Relaxed surfaces of CoPd9Zr9BiPb8 (Imm2)

Miller indices refer to the conventional cell with roughly a = 4.6 Å, b = 40.9 Å, c = 6.4 Å. A slab's termination, or an adsorbate's site, needn't be the most stable one. Unless it was free, the lattice is the bulk crystal's, which may come from another functional.

A (010) slab (2 Bi, 2 Co, 16 Pb, 18 Pd and 18 Zr atoms), relaxed in PBEsol with the first 30 atoms held:
56
Lattice="4.5377 0 0 0 12.8294 0 0 0 33.0729" pbc="T T F"
Zr 2.269 1.604 12.051
Pd 0 3.211 12.079
Pb 2.269 4.806 12.052
Zr 2.269 8.019 12.051
Pd 0 9.625 12.079
Pb 2.269 11.22 12.052
Pd 2.269 0.004 14.302
Pb 0 1.597 14.314
Zr 0 4.819 14.304
Pd 2.269 6.419 14.302
Pb 0 8.012 14.314
Zr 0 11.233 14.304
Zr 2.269 1.612 16.556
Pd 0 3.216 16.558
Pb 2.269 4.812 16.557
Zr 2.269 8.027 16.556
Pd 0 9.631 16.558
Pb 2.269 11.226 16.557
Pd 2.269 0.009 18.807
Pb 0 1.604 18.808
Zr 0 4.82 18.809
Pd 2.269 6.423 18.807
Pb 0 8.019 18.808
Zr 0 11.234 18.809
Zr 2.269 1.611 21.062
Pd 0 3.211 21.063
Pb 2.269 4.805 21.051
Zr 2.269 8.026 21.062
Pd 0 9.626 21.063
Pb 2.269 11.22 21.051
Bi 2.269 4.927 7.124
Bi 2.269 11.341 7.124
Zr 2.269 1.583 7.568
Pd 0 3.161 7.587
Zr 2.269 7.998 7.568
Pd 0 9.576 7.587
Co 0 0.04 7.771
Co 0 6.455 7.771
Pd 2.269 6.382 9.734
Pd 2.269 12.796 9.734
Zr 0 4.799 9.761
Zr 0 11.214 9.761
Pb 0 1.629 9.865
Pb 0 8.044 9.865
Pb 0 1.564 23.276
Pd 2.269 6.413 23.317
Pb 0 7.978 23.276
Pd 2.269 12.828 23.317
Zr 0 4.787 23.358
Zr 0 11.202 23.358
Zr 2.269 1.696 25.396
Zr 2.269 8.11 25.396
Pd 0 3.227 25.462
Pd 0 9.642 25.462
Pb 2.269 5.017 25.856
Pb 2.269 11.431 25.856

A (011) slab (2 Bi, 2 Co, 16 Pb, 18 Pd and 18 Zr atoms, net moment 1.1 μB), relaxed in PBEsol with the first 21 atoms held:
56
Lattice="4.5377 0 0 2.2688 20.6162 0 0 0 27.2981" pbc="T T F"
Pb 2.269 19.587 11.391
Zr 4.538 17.368 11.715
Pd 4.538 6.021 11.882
Pb 2.269 15.132 12.061
Zr 4.538 12.919 12.424
Pd 4.538 1.49 12.548
Pb 2.269 10.693 12.766
Zr 4.538 8.468 13.124
Pd 2.269 17.59 13.307
Pb 2.269 6.242 13.461
Zr 4.538 4.014 13.837
Pd 2.269 13.167 14.009
Bi 2.269 1.742 14.146
Zr 2.269 20.101 14.55
Pd 2.269 8.716 14.705
Pb 4.538 17.866 14.878
Zr 2.269 15.643 15.241
Pd 2.269 4.267 15.413
Pb 4.538 13.416 15.585
Co 4.538 1.985 15.691
Zr 2.269 11.193 15.943
Bi 2.269 0.251 7.301
Pd 2.269 12.247 7.832
Zr 4.538 2.179 7.918
Zr 2.269 18.946 8.174
Pb 4.538 16.792 8.376
Pd 2.269 7.786 8.486
Pd 2.269 3.468 8.919
Zr 2.269 14.751 8.974
Pb 4.538 12.457 9.201
Co 4.538 0.52 9.443
Zr 2.269 10.235 9.652
Pd 4.538 19.298 9.761
Pb 4.538 7.988 9.874
Zr 2.269 5.791 10.305
Pd 4.538 14.921 10.517
Zr 2.269 1.376 10.616
Pb 4.538 3.584 10.649
Pd 4.538 10.462 11.197
Pd 4.538 20.365 16.119
Pb 4.538 8.992 16.241
Zr 2.269 6.758 16.651
Pd 4.538 15.873 16.813
Pb 4.538 4.63 17.121
Zr 2.269 2.276 17.337
Pd 4.538 11.445 17.462
Pb 2.269 20.575 17.838
Zr 4.538 18.271 17.971
Pd 4.538 7.164 18.204
Pb 2.269 15.842 18.584
Pd 4.538 2.483 18.726
Zr 4.538 13.83 18.666
Pb 2.269 11.741 19.229
Zr 4.538 9.627 19.413
Pd 2.269 18.398 19.419
Pb 2.269 7.752 19.682

A (031) slab (2 Bi, 2 Co, 16 Pb, 18 Pd and 18 Zr atoms, net moment 1.6 μB), relaxed in PBEsol with the first 23 atoms held:
56
Lattice="4.5377 0 0 2.2688 22.5239 0 0 0 26.122" pbc="T T F"
Pd 4.538 4.076 10.89
Pd 2.269 11.531 10.859
Pd 4.538 19.116 10.904
Zr 4.538 1.353 11.376
Zr 2.269 8.833 11.363
Zr 4.538 16.361 11.356
Pb 2.269 3.393 12.332
Pb 4.538 10.875 12.313
Pb 2.269 18.435 12.372
Pd 2.269 0.668 12.822
Pd 4.538 8.151 12.81
Pd 2.269 15.692 12.773
Zr 4.538 5.426 13.302
Zr 2.269 12.908 13.3
Zr 4.538 20.473 13.307
Pb 2.269 7.459 14.246
Bi 4.538 15.001 14.236
Pb 0 -0.002 14.268
Pd 4.538 12.221 14.741
Pd 2.269 4.739 14.751
Pd 2.269 19.812 14.772
Zr 2.269 2.019 15.239
Zr 4.538 9.503 15.219
Zr 2.269 1.02 7.991
Zr 4.538 8.44 7.976
Zr 2.269 16.196 8.139
Bi 4.538 18.161 8.135
Pb 4.538 2.913 8.339
Pb 2.269 10.339 8.33
Pd 4.538 0.032 8.94
Pd 2.269 7.433 8.933
Pd 4.538 14.83 8.934
Zr 2.269 19.811 9.333
Zr 2.269 4.719 9.424
Zr 4.538 12.168 9.423
Co 2.269 17.303 10.092
Pb 4.538 6.764 10.426
Pb 2.269 14.219 10.406
Pb 4.538 21.812 10.428
Zr 2.269 17.046 15.274
Co 2.269 14.364 15.952
Pb 4.538 3.979 16.217
Pb 4.538 18.978 16.246
Pb 2.269 11.49 16.299
Pd 2.269 8.762 16.631
Pd 4.538 16.212 16.628
Pd 4.538 1.26 16.669
Zr 2.269 6.119 17.121
Zr 4.538 13.588 17.232
Zr 2.269 21.127 17.16
Pb 2.269 0.646 18.095
Pb 4.538 8.164 18.099
Pb 2.269 15.853 18.36
Pd 4.538 5.5 18.453
Pd 2.269 13.093 18.53
Pd 4.538 20.504 18.476
